Relaxed surfaces of Cu2MgSiSeS3 (Pmn21)

Miller indices refer to the conventional cell with roughly a = 7.6 Å, b = 6.5 Å, c = 6.2 Å. A slab's termination, or an adsorbate's site, needn't be the most stable one. Unless it was free, the lattice is the bulk crystal's, which may come from another functional.

A (010) slab (8 Cu, 4 Mg, 12 S, 4 Se and 4 Si atoms), relaxed in r2SCAN:
32
Lattice="6.2235 0 0 0 7.615 0 0 0 25.3525" pbc="T T F"
S 0.77 1.734 7.091
S 0.77 5.881 7.091
Cu 2.867 1.805 7.763
Cu 2.867 5.81 7.763
Si 0.084 0 8.122
S 4.127 0 8.05
Mg 0.304 3.808 8.345
Se 3.902 3.808 8.472
Se 0.727 0 10.332
Mg 3.33 0 10.391
S 1.037 3.808 10.686
Si 3.18 3.808 10.655
Cu 0.006 1.973 11.574
S 3.953 2.068 11.64
S 3.953 5.547 11.64
Cu 0.006 5.642 11.574
S 0.841 1.74 13.713
S 0.841 5.875 13.713
Cu 3.118 1.835 13.778
Cu 3.118 5.78 13.778
Si 0.068 0 14.697
S 4.149 0 14.667
Mg 0.218 3.808 14.961
Se 3.839 3.808 15.021
Se 0.79 0 16.88
Mg 3.416 0 17.008
Si 3.196 3.808 17.231
S 1.016 3.808 17.302
Cu 5.979 2.002 17.589
Cu 5.979 5.613 17.589
S 3.881 2.073 18.261
S 3.881 5.542 18.261

A (110) slab (12 Cu, 6 Mg, 18 S, 6 Se and 6 Si atoms), relaxed in r2SCAN:
48
Lattice="6.2235 0 0 0 10.0514 0 0 0 28.2761" pbc="T T F"
Se 3.777 0.261 7.019
S 0.871 7.67 7.635
Mg 6.07 9.819 7.934
Cu 3 8.306 8.02
S 3.885 3.569 8.367
Si 3.198 1.628 8.764
S 1.028 1.676 8.777
Cu 5.994 3.498 8.965
S 4.161 7.029 9.438
Si 0.099 7.062 9.517
Cu 3.161 5.021 9.947
S 0.881 5.131 9.986
S 3.928 0.868 10.671
Cu 6.207 0.877 10.66
Se 0.721 8.584 11.124
Mg 3.324 8.554 11.177
Mg 0.212 4.362 12.236
Se 3.855 4.391 12.219
S 0.84 1.978 12.519
Cu 3.118 2.058 12.473
Cu 0.006 7.863 13.347
S 3.955 7.796 13.452
Si 3.186 5.835 13.853
S 1.04 5.91 13.923
Si 0.074 1.332 14.423
S 4.151 1.257 14.353
S 0.843 9.422 14.824
Cu 3.118 9.355 14.929
Cu 0.007 5.108 15.803
S 3.951 5.189 15.757
Mg 3.324 2.805 16.04
Se 0.743 2.775 16.057
Mg 0.212 8.664 17.099
Se 3.833 8.634 17.152
S 0.817 6.299 17.605
Cu 3.095 6.29 17.616
S 3.992 2.036 18.29
Cu 0.049 2.146 18.329
S 1.05 0.138 18.838
Si 3.211 0.105 18.759
Cu 2.882 3.669 19.311
Si 0.087 5.538 19.512
S 4.14 5.491 19.499
S 0.773 3.598 19.909
Mg 2.959 7.399 20.342
Cu 6.112 8.912 20.256
S 3.983 9.548 20.641
Se 0.665 6.906 21.257
